Relaxed structures from a DFT study of interstitial B at the coincidence interface of RuAl(110) with N-terminated TiN(111)

They can include metastable forms and reference structures, such as a clean host or a free molecule. Learned potentials proposed many of the starting structures, and made any amorphous part.

A periodic cell (Al78BN84Ru78Ti63), relaxed in r2SCAN with the first 68 atoms held:
304
Lattice="-2.9827 8.4365 0 -17.8964 -4.2182 0 0.0428 -0.6317 20.9972" pbc="T T T"
Ti -6.276 -0.769 17.341
Ti -1.321 0.802 17.264
Ti -15.205 1.019 17.34
Ti -4.257 1.421 17.283
Ti -18.213 1.636 17.342
Ti -11.225 5.445 17.327
Ti -3.301 6.458 17.33
Ti -16.229 -4.036 17.393
Ti -11.24 -2.417 17.398
Ti -17.233 -1.185 17.447
Ti -9.238 -0.168 17.371
Ti -12.188 0.432 17.402
Ti -7.21 2.055 17.411
Ti -16.2 3.789 17.416
Ti -5.223 4.242 17.444
Ti -8.235 4.855 17.353
Ti -6.272 7.06 17.384
Ti -14.247 -1.791 17.511
Ti -10.185 2.658 17.452
Ti -13.209 3.204 17.458
Ti -2.273 3.633 17.485
N -17.883 -4.485 18.329
N -19.894 1.172 18.316
N -3.921 3.05 18.325
N -17.866 3.3 18.32
N -6.909 3.782 18.322
N -18.877 -1.853 18.401
N -2.942 0.342 18.428
N -14.887 2.618 18.404
N -9.933 4.431 18.433
N -4.916 5.973 18.383
N -15.898 -2.361 18.492
N -10.828 -0.698 18.526
N -16.986 0.495 18.493
N -5.899 0.877 18.505
N -8.864 1.602 18.53
N -11.845 2.06 18.506
N -12.892 4.904 18.521
N -12.853 -2.908 18.565
N -7.933 -1.406 18.616
N -13.88 -0.031 18.613
N -7.905 6.545 18.618
Ru -12.301 -0.96 19.931
Ru -15.267 -0.964 19.99
Ru -9.402 -0.799 20.03
Ru -6.415 -0.804 19.986
Al -1.974 1.276 20.005
Ru -18.279 -0.886 20.083
Ru -3.489 -0.833 20.1
Al -13.861 1.266 20.127
Ru -9.4 3.31 20.069
Ru -12.399 3.364 20.076
Al -10.833 5.459 20.068
Al -16.813 -3.007 20.161
Al -10.811 -3.02 20.215
Al -19.839 1.221 20.199
Al -16.813 1.253 20.227
Al -10.934 1.277 20.153
Al -7.927 1.266 20.227
Al -4.974 1.277 20.187
Ru -18.278 3.332 20.22
Ru -3.528 3.348 20.229
Ru -15.349 3.351 20.187
Ru -6.46 3.392 20.171
Al -7.901 5.463 20.235
Al -4.966 5.511 20.235
Ru -3.383 7.598 20.181
Al -13.825 -3.034 20.267
Ru -9.456 6.095 1.149
Ru -18.41 -2.358 1.164
Ru -15.411 -2.361 1.214
Ru -12.381 -2.337 1.222
Al -16.874 -0.255 1.24
Al -13.908 -0.261 1.236
Ru -15.364 1.833 1.176
Ru -12.411 1.832 1.153
Ru -9.444 1.832 1.203
Ru -18.37 1.864 1.202
Ru -6.454 1.864 1.214
Ru -3.452 1.893 1.177
Al -13.862 3.971 1.238
Al -10.915 3.965 1.199
Ru -12.38 6.112 1.177
Ru -6.475 6.093 1.243
Ru -3.476 6.081 1.209
Al -10.927 -0.246 1.255
Al -7.907 -0.24 1.269
Al -4.96 -0.231 1.266
Al -2.024 -0.24 1.255
Al -19.9 3.969 1.304
Al -16.863 3.971 1.312
Al -7.973 3.971 1.269
Al -4.984 3.985 1.343
Al -1.931 3.983 1.262
Al -16.915 -2.359 3.32
Al -13.898 -2.362 3.327
Al -10.893 -2.36 3.318
Ru -15.401 -0.252 3.326
Ru -12.411 -0.253 3.326
Ru -18.376 -0.247 3.345
Ru -9.416 -0.25 3.341
Ru -6.434 -0.243 3.34
Al -19.868 1.869 3.336
Al -16.881 1.863 3.318
Al -13.896 1.856 3.309
Al -10.928 1.855 3.314
Al -7.923 1.861 3.326
Al -4.935 1.87 3.331
Al -1.983 1.866 3.326
Ru -15.373 3.966 3.339
Ru -12.398 3.965 3.304
Ru -9.439 3.966 3.318
Al -10.904 6.078 3.309
Al -7.959 6.078 3.323
Al -4.955 6.08 3.34
Ru -3.469 -0.24 3.35
Ru -18.378 3.975 3.363
Ru -6.457 3.969 3.368
Ru -3.449 3.972 3.364
Ru -3.485 8.195 3.351
Ru -18.396 -2.354 5.445
Ru -15.396 -2.365 5.417
Ru -12.39 -2.37 5.416
Ru -9.409 -2.361 5.411
Al -13.907 -0.258 5.43
Al -10.911 -0.25 5.421
Al -7.895 -0.244 5.444
Ru -15.396 1.862 5.431
Ru -12.419 1.86 5.411
Ru -9.399 1.863 5.398
Al -13.893 3.964 5.447
Al -10.922 3.961 5.435
Al -7.934 3.973 5.444
Ru -9.426 6.08 5.429
Ru -6.447 6.083 5.434
Al -16.897 -0.25 5.457
Al -4.954 -0.246 5.463
Al -1.994 -0.244 5.459
Ru -18.374 1.865 5.451
Ru -6.418 1.867 5.454
Ru -3.469 1.869 5.475
Al -19.879 3.973 5.45
Al -16.858 3.969 5.463
Al -4.938 3.978 5.465
Al -1.975 3.976 5.476
Ru -3.463 6.082 5.451
Al -10.866 1.85 7.408
Al -16.901 -2.354 7.48
Al -13.877 -2.363 7.477
Al -10.865 -2.361 7.505
Ru -12.399 -0.283 7.52
Ru -9.381 -0.26 7.51
Al -19.865 1.874 7.548
Al -16.901 1.874 7.54
Al -13.939 1.851 7.505
Al -7.881 1.865 7.502
Al -10.899 6.069 7.508
Al -7.958 6.073 7.51
Al -4.943 6.08 7.532
Ru -6.407 -0.264 7.63
Ru -3.488 -0.278 7.608
Ru -0.509 -0.266 7.566
Ru -18.407 -0.218 7.614
Ru -15.406 -0.241 7.556
Al -4.951 1.868 7.585
Al -2.008 1.862 7.551
Ru -18.364 3.974 7.564
Ru -15.356 3.972 7.624
Ru -12.418 3.97 7.57
Ru -9.409 3.974 7.551
Ru -6.421 4.001 7.58
Ru -3.46 4 7.638
Ru -12.27 1.83 9.44
Al -10.837 -0.335 9.483
Al -7.932 -0.263 9.534
Al -13.91 -0.241 9.533
Al -7.901 3.929 9.547
Al -19.9 4.019 9.521
Ru -18.374 -2.372 9.608
Ru -12.44 -2.434 9.602
Ru -15.436 -2.338 9.577
Al -16.907 -0.274 9.556
Al -2.039 -0.214 9.578
Ru -9.339 1.815 9.579
Al -10.857 3.913 9.562
Al -4.897 3.923 9.637
Al -16.93 3.981 9.612
Ru -9.363 -2.4 9.672
Al -4.998 -0.265 9.719
Ru -3.433 1.836 9.716
Ru -15.472 1.868 9.707
Ru -6.425 1.886 9.721
Al -1.968 3.929 9.671
Ru -18.476 1.947 9.799
Al -13.822 3.874 9.773
Ru -9.42 5.992 9.794
Ru -6.433 5.997 9.76
Ru -3.536 6.161 9.861
N -7.973 -1.339 11.15
B -12.287 0.484 11.092
N -0.006 -0.31 11.223
N -1.962 5.236 11.178
N -7.913 6.61 11.17
N -2.951 0.3 11.269
N -16.721 0.492 11.293
N -3.995 3.143 11.287
N -17.842 3.352 11.294
N -6.978 3.599 11.256
N -9.971 4.301 11.276
N -12.91 4.845 11.342
N -5.012 5.904 11.265
N -18.847 -1.623 11.384
N -11.141 -0.552 11.384
N -5.913 0.771 11.357
N -14.827 2.775 11.425
N -12.872 -2.93 11.475
N -15.855 -2.293 11.476
N -13.682 -0.071 11.467
N -9.002 1.419 11.467
N -11.991 1.923 11.502
Ti -2.63 2 12.335
Ti -16.525 2.189 12.329
Ti -5.657 2.546 12.344
Ti -19.504 2.78 12.28
Ti -14.544 -3.422 12.408
Ti -17.525 -2.786 12.375
Ti -9.592 -1.865 12.389
Ti -15.485 -0.621 12.409
Ti -7.615 0.351 12.405
Ti -8.629 3.146 12.355
Ti -3.653 4.771 12.39
Ti -6.609 5.372 12.418
Ti -9.587 5.965 12.441
Ti -4.604 7.625 12.391
Ti -4.623 -0.243 12.462
Ti -18.533 -0.032 12.456
Ti -11.598 3.74 12.457
Ti -14.538 4.396 12.506
Ti -12.559 -1.341 12.612
Ti -10.524 0.977 12.619
Ti -13.643 1.637 12.651
N -1.312 0.849 13.634
N -18.199 1.665 13.625
N -2.293 3.66 13.641
N -5.281 4.229 13.631
N -8.259 4.836 13.635
N -11.254 5.456 13.646
N -3.289 6.456 13.601
N -6.28 7.035 13.635
N -16.225 -4.012 13.66
N -17.184 -1.171 13.674
N -6.289 -0.8 13.666
N -9.248 -0.209 13.719
N -15.237 1.03 13.739
N -4.287 1.44 13.65
N -7.265 2.019 13.671
N -10.24 2.651 13.737
N -16.21 3.833 13.735
N -11.212 -2.385 13.754
N -14.224 -1.805 13.757
N -12.232 0.42 13.836
N -13.212 3.256 13.767
Ti -17.871 -4.538 14.812
Ti -2.972 0.261 14.838
Ti -15.881 -2.304 14.923
Ti -18.886 -1.711 14.873
Ti -7.928 -1.31 14.881
Ti -16.852 0.498 14.884
Ti -5.95 0.876 14.88
Ti -19.868 1.117 14.857
Ti -3.942 3.111 14.853
Ti -17.87 3.291 14.863
Ti -6.931 3.714 14.863
Ti -9.905 4.32 14.88
Ti -12.889 4.926 14.92
Ti -4.983 5.93 14.861
Ti -7.946 6.532 14.883
Ti -12.895 -2.924 14.994
Ti -10.884 -0.727 14.98
Ti -13.87 -0.152 14.998
Ti -8.893 1.502 14.951
Ti -11.897 2.102 15
Ti -14.89 2.714 14.965
N -1.644 -0.852 16.044
N -2.63 1.979 16.05
N -19.534 2.794 16.049
N -14.543 -3.439 16.132
N -17.539 -2.848 16.057
N -4.619 -0.258 16.099
N -18.543 -0.059 16.095
N -7.584 0.363 16.145
N -16.558 2.165 16.115
N -5.608 2.58 16.076
N -8.58 3.197 16.116
N -11.556 3.777 16.15
N -3.622 4.778 16.055
N -6.598 5.397 16.075
N -9.573 6.002 16.098
N -9.562 -1.838 16.156
N -12.56 -1.263 16.213
N -15.559 -0.681 16.178
N -10.554 0.977 16.179
N -13.556 1.551 16.17
N -14.53 4.365 16.173

A periodic cell (Al78BN84Ru78Ti63), relaxed in r2SCAN with the first 68 atoms held:
304
Lattice="-2.9827 8.4365 0 -17.8964 -4.2182 0 0.0428 -0.6317 20.9972" pbc="T T T"
Ti -6.276 -0.769 17.341
Ti -1.321 0.802 17.264
Ti -15.205 1.019 17.34
Ti -4.257 1.421 17.283
Ti -18.213 1.636 17.342
Ti -11.225 5.445 17.327
Ti -3.301 6.458 17.33
Ti -16.229 -4.036 17.393
Ti -11.24 -2.417 17.398
Ti -17.233 -1.185 17.447
Ti -9.238 -0.168 17.371
Ti -12.188 0.432 17.402
Ti -7.21 2.055 17.411
Ti -16.2 3.789 17.416
Ti -5.223 4.242 17.444
Ti -8.235 4.855 17.353
Ti -6.272 7.06 17.384
Ti -14.247 -1.791 17.511
Ti -10.185 2.658 17.452
Ti -13.209 3.204 17.458
Ti -2.273 3.633 17.485
N -17.883 -4.485 18.329
N -19.894 1.172 18.316
N -3.921 3.05 18.325
N -17.866 3.3 18.32
N -6.909 3.782 18.322
N -18.877 -1.853 18.401
N -2.942 0.342 18.428
N -14.887 2.618 18.404
N -9.933 4.431 18.433
N -4.916 5.973 18.383
N -15.898 -2.361 18.492
N -10.828 -0.698 18.526
N -16.986 0.495 18.493
N -5.899 0.877 18.505
N -8.864 1.602 18.53
N -11.845 2.06 18.506
N -12.892 4.904 18.521
N -12.853 -2.908 18.565
N -7.933 -1.406 18.616
N -13.88 -0.031 18.613
N -7.905 6.545 18.618
Ru -12.301 -0.96 19.931
Ru -15.267 -0.964 19.99
Ru -9.402 -0.799 20.03
Ru -6.415 -0.804 19.986
Al -1.974 1.276 20.005
Ru -18.279 -0.886 20.083
Ru -3.489 -0.833 20.1
Al -13.861 1.266 20.127
Ru -9.4 3.31 20.069
Ru -12.399 3.364 20.076
Al -10.833 5.459 20.068
Al -16.813 -3.007 20.161
Al -10.811 -3.02 20.215
Al -19.839 1.221 20.199
Al -16.813 1.253 20.227
Al -10.934 1.277 20.153
Al -7.927 1.266 20.227
Al -4.974 1.277 20.187
Ru -18.278 3.332 20.22
Ru -3.528 3.348 20.229
Ru -15.349 3.351 20.187
Ru -6.46 3.392 20.171
Al -7.901 5.463 20.235
Al -4.966 5.511 20.235
Ru -3.383 7.598 20.181
Al -13.825 -3.034 20.267
Ru -18.412 -2.334 1.158
Ru -15.409 -2.335 1.21
Ru -12.377 -2.312 1.219
Al -16.871 -0.231 1.237
Al -13.902 -0.236 1.234
Ru -18.372 1.888 1.198
Ru -15.361 1.857 1.174
Ru -12.408 1.857 1.153
Ru -9.443 1.857 1.204
Ru -6.459 1.886 1.216
Ru -3.457 1.918 1.175
Al -13.859 3.995 1.239
Al -10.914 3.988 1.201
Ru -12.38 6.135 1.179
Ru -9.458 6.118 1.151
Ru -6.479 6.118 1.243
Ru -3.48 6.104 1.205
Al -10.923 -0.222 1.254
Al -7.909 -0.218 1.273
Al -4.963 -0.207 1.267
Al -2.028 -0.216 1.253
Al -19.903 3.995 1.299
Al -16.861 3.997 1.309
Al -7.975 3.994 1.269
Al -4.993 4.011 1.339
Al -1.936 4.008 1.259
Al -16.915 -2.306 3.307
Al -13.887 -2.308 3.32
Al -10.889 -2.312 3.326
Ru -18.379 -0.192 3.334
Ru -15.394 -0.199 3.318
Ru -12.398 -0.201 3.326
Ru -6.443 -0.2 3.348
Ru -0.507 -0.19 3.346
Al -19.877 1.92 3.325
Al -16.882 1.915 3.307
Al -13.889 1.905 3.303
Al -10.915 1.904 3.313
Al -7.93 1.905 3.339
Al -4.952 1.916 3.326
Al -1.991 1.917 3.312
Ru -15.37 4.019 3.335
Ru -12.394 4.013 3.307
Ru -9.438 4.015 3.325
Al -10.909 6.123 3.321
Al -7.963 6.126 3.328
Al -4.963 6.129 3.337
Ru -9.417 -0.205 3.351
Ru -3.476 -0.191 3.35
Ru -18.38 4.032 3.352
Ru -6.466 4.016 3.369
Ru -3.461 4.023 3.355
Ru -18.404 -2.27 5.414
Ru -15.385 -2.275 5.395
Ru -12.386 -2.286 5.427
Ru -9.414 -2.292 5.437
Al -16.888 -0.162 5.43
Al -13.887 -0.17 5.422
Al -10.903 -0.176 5.447
Ru -15.395 1.946 5.406
Ru -12.398 1.937 5.399
Ru -9.405 1.932 5.424
Ru -18.383 1.954 5.427
Al -13.886 4.043 5.446
Al -10.918 4.037 5.444
Al -19.879 4.064 5.444
Al -16.867 4.057 5.448
Al -1.996 4.059 5.444
Ru -9.428 6.146 5.443
Ru -6.452 6.155 5.437
Ru -3.472 6.168 5.447
Al -7.909 -0.177 5.466
Al -4.966 -0.179 5.467
Al -1.999 -0.164 5.459
Ru -6.43 1.931 5.468
Ru -3.494 1.941 5.451
Al -7.936 4.041 5.456
Al -4.954 4.055 5.458
Al -16.89 -2.228 7.419
Al -13.89 1.955 7.447
Al -10.875 -2.27 7.537
Al -13.872 -2.249 7.479
Ru -18.412 -0.095 7.534
Ru -15.373 -0.128 7.536
Al -10.882 1.937 7.453
Al -7.894 1.946 7.532
Al -19.881 1.996 7.534
Al -16.909 2.006 7.494
Al -2.048 1.968 7.481
Al -10.91 6.153 7.524
Al -7.957 6.153 7.521
Al -4.941 6.188 7.531
Ru -12.393 -0.156 7.558
Ru -9.391 -0.178 7.559
Ru -6.416 -0.183 7.645
Ru -3.498 -0.196 7.605
Ru -0.503 -0.135 7.57
Al -4.958 1.953 7.589
Ru -12.407 4.046 7.582
Ru -18.372 4.094 7.558
Ru -15.377 4.076 7.586
Ru -9.407 4.054 7.575
Ru -6.422 4.083 7.591
Ru -3.482 4.104 7.618
Al -16.884 0.106 9.432
Ru -18.414 -2.168 9.484
Ru -15.493 -2.208 9.519
Al -10.882 -0.191 9.537
Al -16.939 -4.272 9.558
Ru -12.461 -2.285 9.618
Al -7.924 -0.165 9.581
Al -13.884 -0.131 9.584
Al -2.021 -0.107 9.56
Ru -9.368 1.9 9.634
Ru -12.317 1.953 9.558
Ru -15.305 2.074 9.589
Al -10.864 4.012 9.577
Al -7.888 4.021 9.576
Al -16.937 4.13 9.65
Al -1.988 4.102 9.575
Ru -9.349 -2.289 9.723
Al -4.998 -0.165 9.716
Ru -3.402 1.936 9.702
Ru -6.414 1.981 9.727
Al -4.892 4.023 9.66
Al -13.814 4.099 9.705
Ru -18.461 2.082 9.755
Ru -9.414 6.077 9.803
Ru -6.433 6.111 9.758
Ru -3.514 6.283 9.897
B -17.124 -1.348 11.06
N -7.925 -1.317 11.168
N -19.779 0.973 11.198
N -7.914 6.592 11.205
N -2.932 0.314 11.258
N -5.899 0.776 11.342
N -3.966 3.142 11.297
N -17.86 3.359 11.317
N -6.979 3.595 11.276
N -20.845 3.857 11.28
N -9.94 4.321 11.272
N -12.92 4.858 11.348
N -5.007 5.851 11.26
N -12.902 -3.001 11.444
N -18.611 -1.721 11.437
N -10.935 -0.792 11.356
N -16.844 0.124 11.394
N -14.9 2.765 11.412
N -15.996 -2.293 11.494
N -13.895 -0.2 11.485
N -8.923 1.401 11.462
N -11.924 2.119 11.47
Ti -16.558 2.077 12.198
Ti -10.617 0.947 12.346
Ti -13.571 1.561 12.325
Ti -2.574 1.989 12.322
Ti -5.639 2.535 12.337
Ti -19.501 2.716 12.271
Ti -14.541 -3.434 12.415
Ti -9.577 -1.876 12.421
Ti -12.529 -1.277 12.444
Ti -8.632 3.139 12.378
Ti -3.648 4.74 12.411
Ti -6.607 5.357 12.411
Ti -4.602 7.58 12.376
Ti -4.611 -0.248 12.465
Ti -7.603 0.337 12.455
Ti -11.595 3.77 12.477
Ti -14.552 4.366 12.535
Ti -9.56 5.968 12.451
Ti -15.421 -0.661 12.625
Ti -18.57 -0.058 12.596
Ti -17.54 -2.974 12.65
N -4.274 1.433 13.641
N -18.18 1.628 13.642
N -5.279 4.215 13.635
N -8.252 4.823 13.646
N -3.289 6.423 13.616
N -6.277 7.018 13.633
N -16.197 -4.065 13.711
N -11.225 -2.393 13.727
N -6.272 -0.802 13.678
N -9.252 -0.201 13.707
N -12.217 0.407 13.734
N -1.34 0.796 13.674
N -15.205 1.032 13.711
N -7.257 2.013 13.676
N -10.239 2.615 13.703
N -13.214 3.213 13.728
N -2.311 3.618 13.672
N -16.217 3.809 13.7
N -11.231 5.449 13.68
N -14.193 -1.837 13.768
N -17.189 -1.227 13.789
Ti -2.951 0.252 14.827
Ti -17.863 3.265 14.846
Ti -17.877 -4.601 14.87
Ti -18.884 -1.734 14.915
Ti -7.901 -1.332 14.902
Ti -10.856 -0.735 14.92
Ti -16.863 0.462 14.934
Ti -5.954 0.868 14.887
Ti -19.874 1.085 14.88
Ti -8.914 1.486 14.926
Ti -11.898 2.092 14.928
Ti -14.874 2.669 14.911
Ti -3.933 3.093 14.851
Ti -6.93 3.695 14.867
Ti -9.904 4.318 14.897
Ti -12.882 4.926 14.941
Ti -4.99 5.909 14.869
Ti -7.948 6.522 14.886
Ti -12.89 -2.908 14.972
Ti -15.872 -2.333 14.994
Ti -13.84 -0.148 14.962
N -14.519 -3.457 16.137
N -17.532 -2.874 16.089
N -9.567 -1.838 16.149
N -1.657 -0.87 16.06
N -4.619 -0.265 16.1
N -18.54 -0.071 16.119
N -7.589 0.365 16.142
N -13.542 1.546 16.15
N -2.643 1.963 16.067
N -16.535 2.154 16.11
N -5.61 2.571 16.079
N -19.521 2.77 16.069
N -8.585 3.179 16.111
N -11.559 3.758 16.135
N -3.631 4.767 16.065
N -6.599 5.388 16.079
N -9.567 5.994 16.108
N -12.541 -1.262 16.197
N -15.534 -0.684 16.188
N -10.564 0.971 16.155
N -14.525 4.354 16.15

A periodic cell (Al78BN84Ru78Ti63), relaxed in r2SCAN with the first 68 atoms held:
304
Lattice="-2.9827 8.4365 0 -17.8964 -4.2182 0 0.0428 -0.6317 20.9972" pbc="T T T"
Ti -6.276 -0.769 17.341
Ti -1.321 0.802 17.264
Ti -15.205 1.019 17.34
Ti -4.257 1.421 17.283
Ti -18.213 1.636 17.342
Ti -11.225 5.445 17.327
Ti -3.301 6.458 17.33
Ti -16.229 -4.036 17.393
Ti -11.24 -2.417 17.398
Ti -17.233 -1.185 17.447
Ti -9.238 -0.168 17.371
Ti -12.188 0.432 17.402
Ti -7.21 2.055 17.411
Ti -16.2 3.789 17.416
Ti -5.223 4.242 17.444
Ti -8.235 4.855 17.353
Ti -6.272 7.06 17.384
Ti -14.247 -1.791 17.511
Ti -10.185 2.658 17.452
Ti -13.209 3.204 17.458
Ti -2.273 3.633 17.485
N -17.883 -4.485 18.329
N -19.894 1.172 18.316
N -3.921 3.05 18.325
N -17.866 3.3 18.32
N -6.909 3.782 18.322
N -18.877 -1.853 18.401
N -2.942 0.342 18.428
N -14.887 2.618 18.404
N -9.933 4.431 18.433
N -4.916 5.973 18.383
N -15.898 -2.361 18.492
N -10.828 -0.698 18.526
N -16.986 0.495 18.493
N -5.899 0.877 18.505
N -8.864 1.602 18.53
N -11.845 2.06 18.506
N -12.892 4.904 18.521
N -12.853 -2.908 18.565
N -7.933 -1.406 18.616
N -13.88 -0.031 18.613
N -7.905 6.545 18.618
Ru -12.301 -0.96 19.931
Ru -15.267 -0.964 19.99
Ru -9.402 -0.799 20.03
Ru -6.415 -0.804 19.986
Al -1.974 1.276 20.005
Ru -18.279 -0.886 20.083
Ru -3.489 -0.833 20.1
Al -13.861 1.266 20.127
Ru -9.4 3.31 20.069
Ru -12.399 3.364 20.076
Al -10.833 5.459 20.068
Al -16.813 -3.007 20.161
Al -10.811 -3.02 20.215
Al -19.839 1.221 20.199
Al -16.813 1.253 20.227
Al -10.934 1.277 20.153
Al -7.927 1.266 20.227
Al -4.974 1.277 20.187
Ru -18.278 3.332 20.22
Ru -3.528 3.348 20.229
Ru -15.349 3.351 20.187
Ru -6.46 3.392 20.171
Al -7.901 5.463 20.235
Al -4.966 5.511 20.235
Ru -3.383 7.598 20.181
Al -13.825 -3.034 20.267
Ru -12.412 1.828 1.146
Ru -18.419 -2.361 1.161
Ru -15.416 -2.364 1.212
Ru -12.383 -2.34 1.222
Al -16.883 -0.26 1.234
Al -13.912 -0.266 1.236
Ru -15.368 1.828 1.167
Ru -9.442 1.83 1.197
Ru -18.381 1.86 1.194
Ru -6.46 1.861 1.217
Ru -3.462 1.89 1.179
Al -13.865 3.967 1.234
Al -10.916 3.962 1.198
Ru -12.383 6.108 1.18
Ru -9.461 6.094 1.153
Ru -6.481 6.092 1.246
Ru -3.485 6.078 1.208
Al -10.927 -0.25 1.251
Al -7.911 -0.244 1.274
Al -4.969 -0.233 1.27
Al -2.034 -0.243 1.256
Al -19.91 3.966 1.3
Al -16.87 3.969 1.307
Al -7.975 3.97 1.269
Al -4.993 3.983 1.345
Al -1.942 3.98 1.261
Al -16.934 -2.364 3.311
Al -13.902 -2.366 3.329
Al -10.896 -2.369 3.329
Ru -18.394 -0.254 3.34
Ru -15.418 -0.26 3.316
Ru -12.408 -0.258 3.321
Ru -9.424 -0.259 3.348
Al -13.907 1.846 3.284
Al -19.884 1.865 3.332
Al -16.911 1.858 3.285
Al -10.908 1.852 3.285
Al -7.938 1.856 3.337
Al -4.953 1.867 3.338
Al -2 1.862 3.324
Ru -18.397 3.973 3.349
Ru -15.384 3.961 3.325
Ru -12.402 3.958 3.297
Ru -9.441 3.968 3.317
Al -10.919 6.075 3.326
Al -7.972 6.078 3.331
Al -4.97 6.076 3.343
Ru -3.502 8.19 3.349
Ru -6.449 -0.247 3.352
Ru -3.485 -0.243 3.355
Ru -6.471 3.965 3.375
Ru -3.465 3.967 3.368
Ru -12.387 1.846 5.347
Ru -18.423 -2.361 5.44
Ru -15.427 -2.372 5.404
Ru -12.395 -2.39 5.431
Ru -9.427 -2.385 5.447
Al -13.913 -0.301 5.398
Al -10.915 -0.274 5.44
Ru -15.447 1.844 5.364
Ru -18.394 1.854 5.441
Ru -9.421 1.852 5.417
Al -13.898 3.941 5.413
Al -19.901 3.965 5.443
Al -16.889 3.965 5.429
Al -10.919 3.958 5.422
Ru -9.442 6.077 5.447
Ru -6.467 6.078 5.442
Al -16.923 -0.266 5.455
Al -7.927 -0.257 5.468
Al -4.975 -0.249 5.474
Al -2.014 -0.25 5.462
Ru -6.444 1.862 5.469
Ru -3.49 1.866 5.479
Al -7.959 3.968 5.458
Al -4.959 3.972 5.472
Al -1.994 3.971 5.479
Ru -3.482 6.077 5.453
Al -13.929 1.626 7.23
Al -13.931 -2.366 7.427
Al -10.907 1.837 7.437
Al -16.936 -2.375 7.47
Al -19.878 1.867 7.548
Al -16.92 1.852 7.525
Al -7.92 1.861 7.524
Ru -18.379 3.96 7.543
Al -10.921 6.08 7.538
Al -7.981 6.069 7.523
Al -4.964 6.074 7.536
Al -10.896 -2.366 7.551
Ru -15.444 -0.271 7.574
Ru -12.399 -0.279 7.566
Ru -9.422 -0.263 7.556
Ru -6.432 -0.26 7.646
Ru -3.509 -0.281 7.615
Ru -0.529 -0.275 7.568
Ru -18.423 -0.223 7.621
Al -4.973 1.867 7.593
Al -2.03 1.859 7.553
Ru -15.355 3.926 7.583
Ru -12.445 3.942 7.578
Ru -9.451 3.968 7.574
Ru -6.446 3.997 7.589
Ru -3.479 3.999 7.644
B -13.843 3.015 8.699
Ru -12.577 -2.317 9.53
Ru -12.361 1.907 9.548
Al -19.914 4.025 9.518
Ru -18.398 -2.362 9.607
Ru -15.478 -2.335 9.573
Al -10.896 -0.31 9.582
Al -7.954 -0.252 9.564
Al -16.923 -0.24 9.574
Al -13.934 -0.185 9.587
Al -2.054 -0.211 9.58
Ru -9.402 1.817 9.623
Al -7.925 3.936 9.562
Al -4.916 3.926 9.645
Al -16.993 4.023 9.59
Al -10.873 3.95 9.607
Ru -9.372 -2.385 9.705
Al -5.015 -0.254 9.727
Ru -3.45 1.839 9.72
Ru -6.448 1.893 9.726
Ru -15.365 1.983 9.676
Al -1.985 3.943 9.673
Ru -18.452 1.958 9.806
Ru -9.427 6.011 9.813
Ru -6.444 6 9.766
Ru -3.543 6.166 9.861
Al -14.196 4.312 10.249
N -7.94 -1.329 11.188
N -0.001 -0.324 11.227
N -1.956 5.241 11.182
N -7.91 6.616 11.184
N -2.948 0.302 11.275
N -16.754 0.503 11.308
N -3.994 3.149 11.289
N -17.826 3.348 11.309
N -6.977 3.609 11.261
N -9.949 4.333 11.3
N -5.012 5.906 11.267
N -18.846 -1.626 11.387
N -10.907 -0.741 11.446
N -5.908 0.777 11.364
N -12.749 -3.008 11.459
N -15.864 -2.313 11.475
N -13.852 -0.174 11.48
N -8.935 1.433 11.473
N -11.934 2.165 11.469
N -14.865 2.843 11.477
N -12.889 4.896 11.465
Ti -13.568 1.572 12.349
Ti -2.629 2.002 12.335
Ti -5.654 2.553 12.344
Ti -19.483 2.783 12.29
Ti -14.504 -3.41 12.366
Ti -17.534 -2.804 12.379
Ti -9.557 -1.827 12.434
Ti -12.526 -1.255 12.436
Ti -7.602 0.363 12.439
Ti -10.62 0.988 12.36
Ti -16.511 2.157 12.382
Ti -8.628 3.158 12.383
Ti -3.652 4.776 12.394
Ti -6.601 5.378 12.427
Ti -4.596 7.623 12.395
Ti -15.521 -0.649 12.465
Ti -4.614 -0.234 12.467
Ti -18.536 -0.036 12.463
Ti -11.583 3.799 12.523
Ti -9.563 5.982 12.463
Ti -14.543 4.394 12.748
N -1.31 0.846 13.636
N -18.196 1.661 13.634
N -2.296 3.66 13.647
N -5.275 4.233 13.635
N -3.284 6.458 13.605
N -6.273 7.039 13.641
N -16.212 -4.009 13.661
N -14.199 -1.809 13.737
N -17.197 -1.179 13.69
N -6.273 -0.789 13.687
N -9.24 -0.176 13.731
N -12.219 0.426 13.747
N -15.2 1.042 13.712
N -4.282 1.446 13.655
N -7.258 2.028 13.68
N -10.232 2.63 13.721
N -8.247 4.84 13.652
N -11.221 5.471 13.709
N -11.218 -2.355 13.791
N -13.193 3.215 13.785
N -16.219 3.841 13.762
Ti -17.866 -4.543 14.816
Ti -2.965 0.266 14.839
Ti -15.887 -2.306 14.927
Ti -18.877 -1.71 14.867
Ti -7.897 -1.317 14.916
Ti -10.865 -0.723 14.938
Ti -13.871 -0.13 14.935
Ti -16.871 0.492 14.9
Ti -5.945 0.882 14.889
Ti -19.863 1.123 14.857
Ti -8.904 1.5 14.934
Ti -11.899 2.105 14.944
Ti -3.939 3.113 14.856
Ti -17.851 3.304 14.864
Ti -6.925 3.714 14.867
Ti -9.884 4.329 14.913
Ti -4.976 5.932 14.866
Ti -7.933 6.533 14.89
Ti -12.909 -2.888 15.005
Ti -14.859 2.68 14.972
Ti -12.859 4.945 14.988
N -1.64 -0.85 16.046
N -14.543 -3.43 16.135
N -17.535 -2.849 16.06
N -4.613 -0.256 16.103
N -18.537 -0.059 16.1
N -7.587 0.374 16.148
N -2.631 1.98 16.053
N -16.549 2.161 16.116
N -5.602 2.582 16.081
N -19.533 2.795 16.052
N -8.576 3.187 16.119
N -11.549 3.763 16.15
N -3.619 4.779 16.057
N -6.591 5.398 16.08
N -9.56 6.004 16.113
N -9.562 -1.82 16.166
N -12.557 -1.242 16.2
N -15.547 -0.677 16.166
N -10.558 0.98 16.165
N -13.539 1.54 16.159
N -14.53 4.364 16.172
